Relaxed structures: CsKHCl

In CsKHCl, one Cl atom in 8 was replaced by S, Se or Br. All runs used one cell of 32 atoms, in which the atoms and the lattice relaxed.

CsKHCl (P4mm), relaxed in PBEsol (GPAW):
{"group": "P4mm", "cell": {"a": 4.348, "c": 6.887}, "sites": [["Cl", "1b", 0.5, 0.5, 0.508], ["Cs", "1b", 0.5, 0.5, 0.0143], ["H", "1a", 0, 0, 0.9477], ["K", "1a", 0, 0, 0.5631]]}

S substituting for Cl in CsKHCl (P4mm), 1 in 8, spin-polarized, relaxed in PBEsol (GPAW):
{"group": "I4mm", "cell": {"a": 12.317, "c": 13.586}, "sites": [["Cl", "2a", 0, 0, 0.2528], ["Cl", "4b", 0, 0.5, 0.2531], ["Cl", "8c", 0.2475, 0.2475, 0.2553], ["Cs", "2a", 0, 0, 0.0007], ["Cs", "2a", 0, 0, 0.5108], ["Cs", "4b", 0, 0.5, 0.0048], ["Cs", "8c", 0.248, 0.248, 0.507], ["H", "8d", 0, 0.2522, 0.4733], ["H", "8d", 0, 0.2529, 0.9855], ["K", "8d", 0, 0.2453, 0.7795], ["K", "8d", 0, 0.2494, 0.2741], ["S", "2a", 0, 0, 0.7537]]}

Se substituting for Cl in CsKHCl (P4mm), 1 in 8, spin-polarized, relaxed in PBEsol (GPAW):
{"group": "I4mm", "cell": {"a": 12.357, "c": 13.655}, "sites": [["Cl", "2a", 0, 0, 0.2505], ["Cl", "4b", 0, 0.5, 0.2527], ["Cl", "8c", 0.2473, 0.2473, 0.2568], ["Cs", "2a", 0, 0, 0.0033], ["Cs", "2a", 0, 0, 0.502], ["Cs", "4b", 0, 0.5, 0.005], ["Cs", "8c", 0.2464, 0.2464, 0.5083], ["H", "8d", 0, 0.2528, 0.4697], ["H", "8d", 0, 0.2532, 0.9875], ["K", "8d", 0, 0.2493, 0.2722], ["K", "8d", 0, 0.2509, 0.7837], ["Se", "2a", 0, 0, 0.7494]]}

Br substituting for Cl in CsKHCl (P4mm), 1 in 8, relaxed in PBEsol (GPAW):
{"group": "I4mm", "cell": {"a": 12.338, "c": 13.868}, "sites": [["Br", "2a", 0, 0, 0.7495], ["Cl", "2a", 0, 0, 0.2515], ["Cl", "4b", 0, 0.5, 0.2534], ["Cl", "8c", 0.2496, 0.2496, 0.7553], ["Cs", "2a", 0, 0, 0.0091], ["Cs", "2a", 0, 0, 0.4981], ["Cs", "4b", 0, 0.5, 0.0074], ["Cs", "8c", 0.2481, 0.2481, 0.5084], ["H", "8d", 0, 0.2507, 0.978], ["H", "8d", 0, 0.2512, 0.4688], ["K", "8d", 0, 0.2499, 0.2783], ["K", "8d", 0, 0.2552, 0.787]]}
